Relaxed point defects in NbS2I2 (C2/m)

Each is one defect in a periodic cell, named by the atoms that it adds and removes. Nearby atoms may have rearranged, and its site needn't be the most stable one. Unless it was free, the lattice is the bulk crystal's, which may come from another functional.

Nb in place of one I atom (I19Nb11S20, charge -2), loosely relaxed in r2SCAN+rVV10:
50
Lattice="0 -11.694 0 -9.5826 0 6.8164 -8.2334 -5.847 -7.0732" pbc="T T T"
I -10.5 -8.097 -5.402
I -10.033 -14.911 -5.343
S -6.093 -12.602 -5.18
I -7.129 -9.267 -5.119
S -7.966 -5.752 -5.048
S -10.764 -5.838 -2.169
S -7.261 -11.68 -2.068
S -14.216 -11.583 -2.08
S -3.606 -5.842 -2.039
I -11.621 -9.326 -1.945
I -11.787 -14.011 -1.807
I -15.404 -8.261 -1.703
I -8.292 -3.582 -1.657
I -4.779 -2.311 -1.653
I -4.744 -9.392 -1.586
I -8.173 -8.04 -1.618
S -12.471 -5.879 -1.106
S -1.793 -11.782 -0.89
S -8.915 -11.677 -0.924
S -5.24 -5.812 -0.852
Nb -14.225 -13.235 -0.25
Nb -17.751 -7.293 -0.224
Nb -10.666 -7.31 -0.15
Nb -17.148 -13.23 -0.111
Nb -10.687 -4.44 -0.108
Nb -7.085 -13.124 -0.026
Nb -7.072 -10.272 0.001
Nb -3.375 -4.428 0.02
Nb -3.371 -7.187 0.066
Nb -14.696 -10.594 0.17
S -1.202 -5.891 0.366
S -15.911 -5.816 0.612
S -5.261 -11.711 0.911
S -12.778 -11.608 0.941
S -8.895 -5.872 0.885
I -13.041 -8.2 1.428
I -13.046 -3.554 1.482
I -9.45 -14.008 1.566
I -9.416 -9.398 1.57
I -5.841 -3.516 1.629
I -5.728 -8.259 1.689
S -10.615 -5.888 1.932
S -6.926 -11.718 2.043
S -3.465 -5.791 2.015
S -9.742 -11.809 4.732
I -10.874 -8.404 4.894
I -10.834 -3.378 5.033
I -7.341 -9.283 5.143
S -8.061 -5.734 5.437
Nb -9.527 -10.303 6.688

Nb in place of one I atom (I19Nb11S20, charge -4), loosely relaxed in r2SCAN+rVV10:
50
Lattice="0 -11.694 0 -9.5826 0 6.8164 -8.2334 -5.847 -7.0732" pbc="T T T"
Nb -7.759 -13.305 -6.637
I -6.796 -9.363 -5.392
I -10.145 -15.015 -5.328
I -10.369 -8.238 -5.306
S -7.96 -5.836 -5.071
S -6.246 -13.223 -4.93
S -13.719 -11.628 -2.392
S -10.704 -5.752 -2.172
S -7.259 -11.657 -2.11
S -3.644 -5.862 -1.97
I -11.692 -9.244 -1.808
I -11.85 -13.99 -1.688
I -8.2 -8.08 -1.708
I -8.287 -3.485 -1.724
I -4.735 -9.385 -1.609
I -4.75 -2.307 -1.63
S -16.305 -11.687 -1.25
S -12.4 -5.806 -1.092
S -8.914 -11.649 -0.953
S -1.876 -11.866 -0.824
S -5.314 -5.812 -0.831
Nb -14.19 -10.355 -0.521
Nb -14.496 -13.039 -0.267
Nb -17.736 -7.352 -0.268
Nb -7.083 -13.087 -0.054
Nb -10.576 -7.197 -0.131
Nb -10.642 -4.37 -0.083
Nb -7.068 -10.25 -0.036
Nb -3.432 -4.451 0.09
Nb -3.468 -7.195 0.151
S -1.36 -5.939 0.598
S -15.936 -5.804 0.55
S -8.764 -5.769 0.842
S -5.249 -11.682 0.875
S -12.984 -11.606 1.018
I -12.934 -8.061 1.367
I -9.409 -9.37 1.547
I -13.006 -3.615 1.504
I -9.458 -13.916 1.57
I -5.874 -3.425 1.637
I -5.811 -8.273 1.715
S -6.911 -11.677 2.01
S -10.446 -5.808 1.95
S -3.703 -5.782 2.079
S -9.89 -11.863 4.719
I -10.894 -8.38 4.916
I -10.811 -3.513 5.098
I -7.234 -2.217 5.062
I -7.341 -9.348 5.2
Nb -9.604 -10.36 6.664

Nb in place of one I atom (I19Nb11S20, charge +3, atomic moments summing to 0.8 μB), loosely relaxed in r2SCAN+rVV10:
50
Lattice="0 -11.694 0 -9.5826 0 6.8164 -8.2334 -5.847 -7.0732" pbc="T T T"
S -6.54 -5.519 -5.616
I -7.124 -9.351 -5.356
I -8.428 -13.991 -5.032
S -8.455 -5.833 -4.963
S -14.598 -11.509 -2.318
S -3.788 -5.802 -2.268
S -7.442 -11.689 -2.218
S -10.926 -5.929 -2.144
I -4.971 -14.038 -2.001
I -11.787 -14.02 -1.946
I -4.911 -9.373 -1.831
I -8.459 -8.183 -1.763
I -12.034 -9.482 -1.678
I -15.563 -8.036 -1.73
I -8.361 -3.711 -1.709
I -15.436 -15.405 -1.509
S -5.493 -5.821 -1.183
S -16.121 -11.834 -1.031
S -9.047 -11.72 -1.007
S -12.542 -5.879 -0.95
S -1.975 -11.707 -0.757
Nb -13.954 -13.012 -0.467
Nb -7.183 -13.149 -0.193
Nb -7.186 -10.298 -0.153
Nb -3.714 -7.208 -0.221
Nb -3.718 -4.369 -0.2
Nb -14.399 -10.27 -0.119
Nb -10.727 -7.347 -0.078
Nb -10.632 -4.505 -0.12
Nb -0.081 -10.298 0.025
Nb -0.082 -1.423 0.051
S -5.306 -11.73 0.621
S -1.879 -5.747 0.634
S -8.871 -5.959 0.841
S -12.646 -11.627 1.075
Nb -15.462 -14.625 1.268
I -5.733 -8.273 1.49
I -13.118 -8.141 1.533
I -5.949 -3.545 1.462
I -9.411 -2.351 1.529
I -9.435 -9.451 1.587
I -12.798 -3.414 1.619
I -2.444 -2.34 1.612
S -14.534 -12.003 1.799
S -3.491 -5.832 1.84
S -6.891 -11.753 1.861
S -10.538 -5.918 1.966
S -9.953 -11.682 4.83
I -10.892 -3.436 5.123
I -10.964 -8.285 5.153

Nb in place of one I atom (I19Nb11S20, charge +1, atomic moments summing to 0.8 μB), loosely relaxed in r2SCAN+rVV10:
50
Lattice="0 -11.694 0 -9.5826 0 6.8164 -8.2334 -5.847 -7.0732" pbc="T T T"
Nb -8.267 -16.056 -7.043
Nb -8.314 -7.196 -6.998
I -7.123 -9.35 -5.382
I -8.562 -13.986 -5.053
S -8.374 -5.783 -4.948
S -14.568 -11.46 -2.402
S -7.396 -11.704 -2.16
S -3.824 -5.759 -2.237
S -10.865 -5.946 -2.138
I -11.749 -14.016 -1.94
I -4.931 -13.989 -1.887
I -4.876 -9.38 -1.818
I -15.579 -8.024 -1.771
I -15.452 -15.367 -1.707
I -11.996 -9.534 -1.652
I -8.427 -8.197 -1.741
I -8.323 -3.701 -1.636
S -16.159 -11.828 -1.214
S -5.482 -5.822 -1.086
S -9.007 -11.716 -0.957
S -12.515 -5.896 -0.991
S -2.01 -11.626 -0.667
Nb -14.046 -13.059 -0.564
Nb -14.456 -10.323 -0.169
Nb -3.636 -7.192 -0.219
Nb -3.699 -4.341 -0.159
Nb -7.158 -13.15 -0.118
Nb -7.144 -10.291 -0.109
Nb -10.718 -7.357 -0.067
Nb -10.647 -4.503 -0.109
S -1.816 -5.683 0.586
S -5.284 -11.732 0.705
S -8.87 -5.956 0.853
Nb -15.563 -14.645 1.098
S -12.812 -11.741 1.085
S -16.087 -5.649 1.069
I -13.104 -8.174 1.527
I -9.41 -9.448 1.62
I -5.662 -8.267 1.556
I -12.881 -3.564 1.593
I -5.923 -3.552 1.552
I -9.447 -2.332 1.56
S -14.776 -12.179 1.691
I -2.426 -2.335 1.666
S -6.886 -11.727 1.926
S -3.375 -5.846 1.853
S -10.543 -5.914 1.968
S -10.027 -11.638 4.863
I -10.926 -8.204 5.097
I -10.92 -3.378 5.106

Nb in place of one I atom (I19Nb11S20, charge -1, atomic moments summing to 0.7 μB), loosely relaxed in r2SCAN+rVV10:
50
Lattice="0 -11.694 0 -9.5826 0 6.8164 -8.2334 -5.847 -7.0732" pbc="T T T"
Nb -8.183 -7.304 -7.014
I -10.513 -8.118 -5.387
I -10.139 -14.99 -5.338
I -7.133 -9.3 -5.142
S -8.02 -5.786 -5.011
S -10.766 -5.844 -2.155
S -7.259 -11.688 -2.059
S -14.171 -11.53 -2.144
S -3.611 -5.854 -2.044
I -11.64 -9.329 -1.929
I -11.755 -14.003 -1.826
I -15.398 -8.224 -1.683
I -8.28 -3.596 -1.652
I -4.781 -2.316 -1.654
I -4.757 -9.392 -1.588
I -8.19 -8.045 -1.609
S -12.47 -5.871 -1.089
S -1.805 -11.79 -0.875
S -8.913 -11.687 -0.917
S -5.242 -5.816 -0.856
Nb -14.115 -13.177 -0.295
Nb -17.118 -13.143 -0.251
Nb -10.669 -7.312 -0.133
Nb -10.673 -4.441 -0.1
Nb -7.082 -13.131 -0.019
Nb -7.078 -10.275 0.006
Nb -3.377 -4.437 0.012
Nb -14.684 -10.567 0.125
Nb -3.392 -7.208 0.057
S -1.21 -5.916 0.377
S -15.939 -5.82 0.676
S -5.26 -11.708 0.913
S -12.741 -11.588 0.895
S -8.899 -5.88 0.907
I -13.071 -8.211 1.427
I -13.038 -15.215 1.47
S -15.676 -12.601 1.546
I -9.437 -14.014 1.577
I -9.419 -9.408 1.588
I -5.824 -3.531 1.634
I -5.747 -8.244 1.69
S -10.625 -5.886 1.945
S -6.921 -11.72 2.048
S -3.416 -5.808 2.006
S -9.734 -11.802 4.774
I -10.877 -8.42 4.935
I -10.819 -3.384 5.049
I -7.35 -9.266 5.217
S -8.037 -5.672 5.334
Nb -9.561 -10.322 6.756

Nb in place of one I atom (I19Nb11S20, charge -3, atomic moments summing to 0.7 μB), loosely relaxed in r2SCAN+rVV10:
50
Lattice="0 -11.694 0 -9.5826 0 6.8164 -8.2334 -5.847 -7.0732" pbc="T T T"
Nb -8.16 -7.344 -6.973
I -10.063 -14.934 -5.308
S -6.224 -12.829 -5.267
I -10.481 -8.153 -5.33
I -7.056 -9.319 -5.048
S -8.009 -5.809 -4.981
S -14.431 -11.811 -2.294
S -10.696 -5.764 -2.158
S -7.23 -11.659 -2.041
S -3.633 -5.847 -2.004
I -15.54 -15.185 -1.825
I -11.715 -13.957 -1.767
I -11.64 -9.25 -1.841
I -8.236 -3.498 -1.681
I -4.734 -9.386 -1.575
I -15.403 -8.328 -1.629
I -8.151 -8.053 -1.614
I -4.762 -2.303 -1.619
S -12.387 -5.81 -1.067
S -8.883 -11.647 -0.896
S -1.794 -11.828 -0.812
S -5.252 -5.815 -0.797
Nb -17.162 -13.189 -0.373
Nb -14.084 -13.222 -0.176
Nb -15.406 -10.993 -0.137
Nb -10.594 -7.219 -0.111
Nb -10.601 -4.375 -0.086
Nb -7.054 -13.094 0.005
Nb -7.037 -10.25 0.026
Nb -3.372 -7.2 0.09
Nb -3.365 -4.444 0.054
S -1.195 -5.901 0.312
S -13.038 -11.314 0.627
S -15.919 -5.855 0.723
S -8.742 -5.775 0.818
S -5.217 -11.687 0.924
I -9.406 -13.947 1.605
I -9.369 -9.349 1.59
I -12.894 -7.857 1.572
I -12.945 -3.559 1.572
I -5.709 -8.267 1.736
I -5.818 -3.479 1.668
S -10.41 -5.823 1.943
S -3.446 -5.805 2.042
S -6.87 -11.69 2.074
S -9.738 -11.85 4.808
S -8.292 -5.849 4.811
I -10.926 -8.491 4.898
I -10.843 -3.371 5.052
Nb -9.531 -10.36 6.765

S in place of one Nb atom (I20Nb9S21, charge +1), relaxed in r2SCAN+rVV10:
50
Lattice="0 -11.694 0 -9.5826 0 6.8164 -8.2334 -5.847 -7.0732" pbc="T T T"
S -8.428 -15.441 -6.908
I -7.028 -9.515 -5.465
S -7.792 -5.516 -5.475
I -6.94 -13.777 -5.14
S -14.383 -11.822 -2.234
S -10.873 -5.893 -2.192
S -7.338 -11.682 -2.12
S -3.937 -5.777 -2.058
I -11.9 -9.432 -1.851
I -12.013 -14.128 -1.822
I -8.384 -8.161 -1.765
I -8.402 -3.546 -1.794
I -15.679 -15.272 -1.712
I -4.783 -13.926 -1.685
I -4.858 -9.354 -1.716
S -16.044 -11.755 -1.104
S -12.533 -5.904 -1.054
S -8.991 -11.698 -0.975
S -1.336 -11.308 -1.015
S -5.52 -5.755 -0.823
Nb -14.201 -10.345 -0.215
Nb -14.246 -13.181 -0.136
Nb -7.15 -13.119 -0.081
Nb -7.157 -10.268 -0.072
Nb -10.696 -7.32 -0.144
Nb -10.704 -4.469 -0.145
Nb -3.655 -7.208 -0.043
Nb -3.61 -4.367 -0.017
S -15.781 -6.252 0.39
S -12.357 -11.759 0.676
S -5.33 -11.696 0.826
S -8.867 -5.887 0.762
S -1.816 -5.83 0.915
I -13.002 -8.241 1.487
I -13.032 -3.615 1.51
I -9.455 -2.367 1.527
I -2.223 -2.139 1.525
I -9.444 -9.392 1.572
I -2.428 -9.407 1.602
I -5.843 -3.454 1.633
I -5.855 -8.234 1.656
S -13.975 -11.714 1.867
S -10.524 -5.887 1.902
S -6.981 -11.693 1.977
S -3.482 -5.804 2.038
S -9.6 -12.105 4.54
I -10.985 -7.875 5.03
I -10.836 -3.673 5.135
I -7.195 -2.503 5.078
Nb -9.466 -1.559 6.669

S in place of one Nb atom (I20Nb9S21, charge -1), loosely relaxed in r2SCAN+rVV10:
50
Lattice="0 -11.694 0 -9.5826 0 6.8164 -8.2334 -5.847 -7.0732" pbc="T T T"
I -6.997 -9.462 -5.47
I -6.948 -13.865 -5.353
I -10.51 -8.038 -5.43
S -7.574 -6.098 -4.808
S -14.353 -11.719 -2.292
S -10.84 -5.827 -2.209
S -7.332 -11.661 -2.134
S -3.812 -5.812 -2.053
I -15.335 -15.218 -1.915
I -11.94 -9.331 -1.878
I -11.821 -13.954 -1.82
I -8.391 -8.146 -1.779
I -8.346 -3.524 -1.82
I -4.794 -13.942 -1.693
I -4.845 -9.368 -1.73
S -16.029 -11.76 -1.18
S -1.751 -11.699 -1.169
S -12.511 -5.813 -1.092
S -8.989 -11.666 -0.995
S -5.457 -5.77 -0.895
Nb -17.785 -7.261 -0.252
Nb -14.227 -13.154 -0.231
Nb -14.239 -10.295 -0.246
Nb -10.701 -7.255 -0.163
Nb -10.677 -4.395 -0.166
Nb -7.156 -13.098 -0.094
Nb -7.17 -10.236 -0.086
Nb -3.624 -7.242 -0.033
Nb -3.58 -4.384 -0.013
S -0.613 -10.753 0.402
S -15.853 -5.881 0.546
S -12.371 -11.679 0.635
S -8.859 -5.833 0.739
S -5.354 -11.668 0.837
S -1.803 -5.871 0.94
I -9.443 -14.016 1.532
I -13.029 -8.139 1.455
I -12.994 -3.547 1.476
I -9.482 -9.343 1.551
I -5.971 -8.117 1.586
I -5.871 -3.469 1.604
S -14.012 -11.717 1.803
I -2.642 -9.432 1.764
S -10.514 -5.827 1.882
S -7.021 -11.669 1.962
S -3.488 -5.808 2.04
S -9.627 -11.842 4.609
I -10.913 -8.007 5.181
I -10.829 -3.569 5.187
I -7.272 -2.386 5.152

S in place of one Nb atom (I20Nb9S21, charge -3), loosely relaxed in r2SCAN+rVV10:
50
Lattice="0 -11.694 0 -9.5826 0 6.8164 -8.2334 -5.847 -7.0732" pbc="T T T"
S -8.959 -16.829 -6.467
I -7.001 -9.459 -5.48
I -6.961 -13.864 -5.332
S -7.5 -5.99 -5.094
S -14.306 -11.739 -2.247
S -10.892 -5.823 -2.18
S -7.325 -11.636 -2.121
S -3.808 -5.818 -2.059
I -15.345 -15.124 -1.933
I -8.376 -15.202 -1.804
I -11.866 -9.387 -1.832
I -8.394 -8.116 -1.805
I -11.84 -13.938 -1.729
I -4.805 -13.906 -1.704
I -4.842 -9.351 -1.682
S -16.008 -11.743 -1.177
S -8.981 -11.652 -0.979
S -12.556 -5.83 -1.042
S -5.467 -5.74 -0.916
Nb -14.243 -13.153 -0.185
Nb -14.222 -10.299 -0.218
Nb -7.142 -13.072 -0.08
Nb -7.172 -10.204 -0.072
Nb -10.712 -7.265 -0.142
Nb -10.717 -4.397 -0.13
Nb -3.655 -7.207 0.027
Nb -3.585 -4.356 -0.033
S -15.612 -6.113 0.363
S -12.387 -11.704 0.718
S -8.884 -5.822 0.747
S -5.339 -11.614 0.85
S -1.848 -5.834 0.98
I -12.947 -8.225 1.533
I -6.132 -7.986 1.549
I -13.015 -3.56 1.536
I -9.449 -14.013 1.554
I -9.493 -9.368 1.55
I -5.905 -3.456 1.584
I -2.334 -2.252 1.58
S -14.054 -11.705 1.852
I -2.786 -9.135 1.938
S -10.525 -5.841 1.908
S -7.006 -11.644 1.979
S -3.55 -5.719 2.05
S -9.413 -11.885 4.521
I -7.161 -2.516 5.046
S -11.295 -11.889 5.226
I -10.786 -3.662 5.17
I -10.916 -7.998 5.26
Nb -9.524 -1.37 6.696

S in place of one Nb atom (I20Nb9S21, charge -2, atomic moments summing to 0.7 μB), loosely relaxed in r2SCAN+rVV10:
50
Lattice="0 -11.694 0 -9.5826 0 6.8164 -8.2334 -5.847 -7.0732" pbc="T T T"
I -7.015 -9.593 -5.51
I -10.479 -8.062 -5.434
I -6.948 -13.877 -5.337
S -7.237 -6.306 -4.819
S -14.309 -11.772 -2.288
S -10.871 -5.822 -2.21
S -7.335 -11.628 -2.127
S -3.837 -5.786 -2.043
I -15.358 -15.221 -1.906
I -11.91 -9.364 -1.866
I -8.365 -15.191 -1.821
I -11.847 -13.969 -1.781
I -8.411 -8.128 -1.802
I -4.784 -13.876 -1.691
I -4.866 -9.326 -1.704
S -16.006 -11.784 -1.209
S -1.617 -11.771 -1.222
S -12.538 -5.824 -1.082
S -8.995 -11.651 -0.992
S -5.484 -5.702 -0.889
Nb -17.714 -7.256 -0.278
Nb -14.23 -13.181 -0.207
Nb -14.23 -10.332 -0.246
Nb -10.719 -7.263 -0.168
Nb -10.702 -4.4 -0.159
Nb -7.148 -13.061 -0.089
Nb -7.192 -10.197 -0.077
Nb -3.677 -7.193 0.021
Nb -3.586 -4.337 -0.014
S -0.74 -10.881 0.416
S -15.709 -5.933 0.412
S -12.367 -11.717 0.656
S -8.882 -5.834 0.727
S -5.361 -11.599 0.855
S -1.85 -5.839 0.972
I -9.44 -14.025 1.531
I -9.529 -9.358 1.543
I -13.028 -8.181 1.468
I -12.996 -3.564 1.515
I -6.127 -8.005 1.571
I -5.874 -3.406 1.61
S -14.011 -11.731 1.818
I -2.765 -9.179 1.867
S -10.527 -5.839 1.882
S -7.034 -11.634 1.97
S -3.543 -5.724 2.056
S -9.516 -11.918 4.499
I -7.215 -2.477 5.093
I -10.946 -7.96 5.195
I -10.827 -3.58 5.177

S in place of one I atom (I19Nb10S21, charge +1), loosely relaxed in r2SCAN+rVV10:
50
Lattice="0 -11.694 0 -9.5826 0 6.8164 -8.2334 -5.847 -7.0732" pbc="T T T"
S -6.866 -14.168 -5.836
I -10.407 -15.092 -5.376
I -7.038 -9.363 -5.392
I -10.544 -8.112 -5.426
S -7.957 -5.757 -5.088
S -14.512 -11.727 -2.238
S -7.287 -11.703 -2.162
S -10.879 -5.869 -2.185
S -3.682 -5.826 -2.112
I -11.93 -13.968 -1.786
I -4.804 -13.997 -1.763
I -11.972 -9.462 -1.787
I -8.383 -8.147 -1.76
I -8.387 -3.556 -1.775
I -4.785 -9.39 -1.721
S -16.169 -11.705 -1.094
S -12.544 -5.874 -1.058
S -8.946 -11.699 -1.024
S -5.355 -5.851 -0.994
S -1.712 -11.601 -0.691
Nb -17.612 -15.808 -0.225
Nb -14.349 -13.196 -0.217
Nb -14.309 -10.323 -0.181
Nb -17.789 -7.344 -0.237
Nb -7.122 -13.134 -0.112
Nb -7.12 -10.272 -0.11
Nb -10.716 -7.302 -0.139
Nb -3.522 -7.258 -0.06
Nb -10.725 -4.435 -0.141
Nb -3.564 -4.396 -0.059
S -15.936 -5.876 0.482
S -12.566 -11.792 0.802
S -5.291 -11.701 0.796
S -8.902 -5.859 0.782
S -1.699 -5.8 0.835
I -9.453 -14.009 1.528
I -9.45 -9.413 1.509
I -13.033 -8.225 1.498
I -13.096 -3.599 1.507
I -5.824 -8.15 1.556
I -5.876 -3.561 1.573
S -14.281 -11.776 1.862
S -6.95 -11.705 1.934
S -10.571 -5.869 1.906
S -3.351 -5.827 1.98
S -9.693 -11.609 4.878
I -7.192 -9.383 5.034
I -10.804 -8.148 5.089
I -10.828 -3.459 5.147
I -7.266 -2.339 5.169

S in place of one I atom (I19Nb10S21, charge -1), relaxed in r2SCAN+rVV10:
50
Lattice="0 -11.694 0 -9.5826 0 6.8164 -8.2334 -5.847 -7.0732" pbc="T T T"
Nb -8.214 -7.208 -7.048
S -6.842 -14.183 -5.757
I -10.423 -15.112 -5.391
I -7.043 -9.36 -5.392
S -7.967 -5.746 -5.016
S -14.475 -11.734 -2.239
S -7.279 -11.709 -2.159
S -10.861 -5.897 -2.203
S -3.7 -5.829 -2.085
I -15.499 -8.16 -1.874
I -11.936 -13.995 -1.782
I -11.971 -9.473 -1.756
I -8.369 -8.17 -1.772
I -8.384 -3.543 -1.784
I -4.817 -14.006 -1.743
I -4.787 -9.374 -1.712
S -16.193 -11.703 -1.183
S -12.526 -5.887 -1.075
S -8.942 -11.702 -1.026
S -5.359 -5.847 -0.949
S -1.784 -11.565 -0.83
Nb -17.655 -16.003 -0.243
Nb -14.489 -13.225 -0.181
Nb -14.36 -10.344 -0.175
Nb -10.716 -4.451 -0.157
Nb -7.124 -13.139 -0.111
Nb -7.115 -10.277 -0.106
Nb -10.703 -7.317 -0.147
Nb -3.506 -7.252 -0.037
Nb -3.55 -4.393 -0.04
S -15.908 -5.857 0.648
S -12.639 -11.85 0.812
S -5.292 -11.711 0.802
S -8.878 -5.88 0.756
S -1.7 -5.803 0.872
I -9.459 -14.021 1.514
I -9.45 -9.432 1.514
I -12.999 -8.246 1.489
I -13.057 -3.649 1.456
I -5.828 -8.169 1.575
I -5.885 -3.549 1.581
I -2.317 -2.262 1.639
S -14.354 -11.784 1.872
S -6.953 -11.712 1.937
S -10.54 -5.869 1.89
S -3.362 -5.818 2.007
S -9.743 -11.633 4.804
I -7.218 -9.442 5.058
I -10.792 -8.096 5.129
I -10.868 -3.454 5.147

I in place of one Nb atom (I21Nb9S20, charge +2), relaxed in r2SCAN+rVV10:
50
Lattice="0 -11.694 0 -9.5826 0 6.8164 -8.2334 -5.847 -7.0732" pbc="T T T"
Nb -8.378 -7.484 -6.935
I -7.011 -9.536 -5.376
I -10.603 -8.424 -5.288
I -6.597 -13.766 -5.062
S -8.234 -6.244 -4.837
S -14.301 -11.621 -2.208
S -10.791 -5.803 -2.228
S -3.988 -5.796 -2.164
S -7.365 -11.705 -2.142
I -15.007 -15.183 -1.924
I -11.859 -14.006 -1.879
I -11.995 -9.237 -1.882
I -8.339 -15.186 -1.84
I -4.898 -9.437 -1.819
I -8.4 -8.21 -1.788
I -15.612 -8.053 -1.798
I -4.767 -13.997 -1.722
S -15.95 -11.724 -1.062
S -12.437 -5.789 -1.068
S -8.991 -11.739 -0.963
S -5.558 -5.845 -0.914
S -2.116 -12.149 -0.64
Nb -14.198 -10.165 -0.18
Nb -3.691 -7.321 -0.182
Nb -10.647 -7.234 -0.168
Nb -10.594 -4.38 -0.172
Nb -7.12 -13.137 -0.095
Nb -14.034 -13.004 -0.121
Nb -7.158 -10.289 -0.1
Nb -3.648 -4.492 -0.054
S -12.224 -11.47 0.624
S -8.767 -5.838 0.691
S -16.401 -5.649 0.713
S -5.294 -11.689 0.793
S -1.818 -5.965 0.761
I -2.296 -9.474 1.399
I -13.104 -7.933 1.436
I -12.838 -3.467 1.508
I -9.381 -14.001 1.555
I -9.426 -9.353 1.573
I -5.838 -8.241 1.551
I -5.903 -3.56 1.608
S -13.786 -11.54 1.882
S -3.447 -6.017 1.936
S -10.397 -5.796 1.865
S -6.936 -11.714 1.953
I -11.178 -7.919 4.613
S -10.152 -11.734 5.022
I -10.797 -3.735 5.193
I -9.357 -9.388 6.452

I in place of one Nb atom (I21Nb9S20, charge -2), relaxed in r2SCAN+rVV10:
50
Lattice="0 -11.694 0 -9.5826 0 6.8164 -8.2334 -5.847 -7.0732" pbc="T T T"
Nb -8.23 -7.322 -7.068
I -6.933 -9.593 -5.453
I -10.528 -8.278 -5.437
I -6.42 -14.018 -4.966
S -7.994 -6.192 -4.84
S -14.23 -11.744 -2.272
S -10.745 -5.821 -2.294
S -7.408 -11.697 -2.072
S -4.045 -5.803 -2.083
I -14.863 -15.274 -1.969
I -11.939 -9.297 -1.934
I -15.507 -8.265 -1.891
I -11.608 -13.885 -1.82
I -8.421 -8.236 -1.829
I -8.254 -3.503 -1.806
I -5.034 -9.421 -1.699
I -4.749 -13.879 -1.592
S -12.418 -5.791 -1.179
S -15.876 -11.847 -1.124
S -9.041 -11.731 -0.906
S -5.631 -5.759 -0.856
S -1.601 -11.641 -0.761
Nb -14.145 -10.293 -0.25
Nb -13.951 -13.148 -0.225
Nb -10.657 -7.254 -0.231
Nb -10.568 -4.416 -0.223
Nb -7.156 -13.106 -0.021
Nb -7.251 -10.265 -0.029
I -0.001 -8.618 -0.002
Nb -3.859 -7.309 -0.04
Nb -3.672 -4.451 -0.008
S -16.215 -5.781 0.513
S -12.178 -11.599 0.59
S -8.775 -5.878 0.652
S -5.4 -11.642 0.931
S -1.931 -6.007 0.852
I -13.081 -8.016 1.339
I -12.788 -3.571 1.441
I -9.568 -9.353 1.543
I -6.207 -8.026 1.56
I -9.396 -2.391 1.575
I -2.954 -9.439 1.709
I -5.887 -3.474 1.679
S -13.764 -11.65 1.817
S -10.407 -5.85 1.821
S -7.077 -11.676 2.041
S -3.572 -5.909 2.007
S -9.798 -12.011 4.605
I -11.407 -8.206 4.713
I -10.9 -3.717 5.192

I in place of one Nb atom (I21Nb9S20, charge -4), loosely relaxed in r2SCAN+rVV10:
50
Lattice="0 -11.694 0 -9.5826 0 6.8164 -8.2334 -5.847 -7.0732" pbc="T T T"
Nb -8.235 -7.239 -7.064
I -7.036 -9.661 -5.511
I -6.766 -13.554 -5.218
S -8.047 -6.394 -4.71
S -14.194 -11.646 -2.325
S -10.797 -5.798 -2.24
S -7.343 -11.644 -2.115
I -15.037 -15.12 -2.025
S -3.953 -5.835 -2.036
I -8.325 -15.18 -1.853
I -11.896 -9.26 -1.928
I -11.687 -13.882 -1.82
I -8.369 -8.185 -1.773
I -15.437 -8.105 -1.837
I -4.845 -13.978 -1.684
I -4.866 -9.381 -1.728
S -1.974 -12.176 -1.311
S -15.903 -11.733 -1.259
S -12.476 -5.796 -1.109
S -9.002 -11.649 -0.961
S -5.587 -5.753 -0.841
I -17.744 -16.049 -0.304
Nb -14.072 -13.077 -0.269
Nb -14.177 -10.24 -0.252
Nb -10.647 -7.226 -0.187
Nb -10.641 -4.374 -0.192
Nb -7.155 -13.083 -0.079
Nb -7.168 -10.228 -0.068
Nb -3.723 -7.254 -0.008
Nb -3.646 -4.418 -0.002
S -12.227 -11.57 0.582
S -8.805 -5.791 0.701
S -5.34 -11.65 0.864
S -1.91 -5.901 0.993
S -15.86 -6.372 1.151
I -12.967 -8.106 1.442
I -9.446 -14.023 1.513
I -12.944 -3.513 1.454
I -9.479 -9.323 1.579
I -6.094 -8.066 1.564
I -2.38 -2.316 1.605
I -2.717 -9.332 1.709
I -5.929 -3.439 1.655
S -13.873 -11.671 1.768
S -10.461 -5.795 1.854
S -7.029 -11.66 1.981
S -3.614 -5.84 2.063
S -9.855 -12.3 4.445
I -11.041 -7.718 4.949
I -10.811 -3.802 5.246

I in place of one Nb atom (I21Nb9S20, charge +1, atomic moments summing to 0.7 μB), loosely relaxed in r2SCAN+rVV10:
50
Lattice="0 -11.694 0 -9.5826 0 6.8164 -8.2334 -5.847 -7.0732" pbc="T T T"
I -6.976 -9.568 -5.368
I -10.579 -8.346 -5.315
I -6.554 -13.679 -4.998
S -8.109 -6.255 -4.912
S -10.77 -5.808 -2.257
S -14.299 -11.661 -2.209
S -7.355 -11.69 -2.103
S -4.104 -5.767 -2.085
I -15.122 -15.181 -1.938
I -11.855 -14.02 -1.885
I -11.97 -9.25 -1.909
I -8.321 -15.173 -1.839
I -4.888 -9.417 -1.755
I -8.38 -8.206 -1.793
I -15.555 -8.137 -1.799
I -4.76 -2.285 -1.644
S -12.432 -5.795 -1.121
S -15.933 -11.743 -1.035
S -8.994 -11.718 -0.94
S -1.973 -12.125 -0.771
S -5.624 -5.805 -0.778
Nb -14.165 -10.203 -0.181
Nb -10.649 -7.237 -0.192
Nb -10.597 -4.389 -0.198
Nb -7.129 -13.121 -0.06
Nb -14.033 -13.035 -0.109
Nb -7.168 -10.273 -0.063
Nb -3.723 -7.275 -0.113
Nb -3.679 -4.458 0.014
Nb -0.102 -1.668 0.071
S -16.434 -5.553 0.534
S -12.172 -11.511 0.56
S -8.768 -5.843 0.668
S -1.862 -5.926 0.846
S -5.321 -11.679 0.858
I -2.277 -9.43 1.424
I -13.092 -7.949 1.411
I -12.869 -3.53 1.487
I -9.46 -9.33 1.59
I -5.86 -8.248 1.614
I -9.409 -2.325 1.551
I -5.91 -3.5 1.685
S -10.399 -5.799 1.838
S -13.695 -11.581 1.869
S -6.983 -11.691 1.992
S -3.496 -5.975 2.014
I -11.236 -7.74 4.636
S -10.054 -12.11 4.742
I -10.821 -3.816 5.219
I -9.476 -9.381 6.334
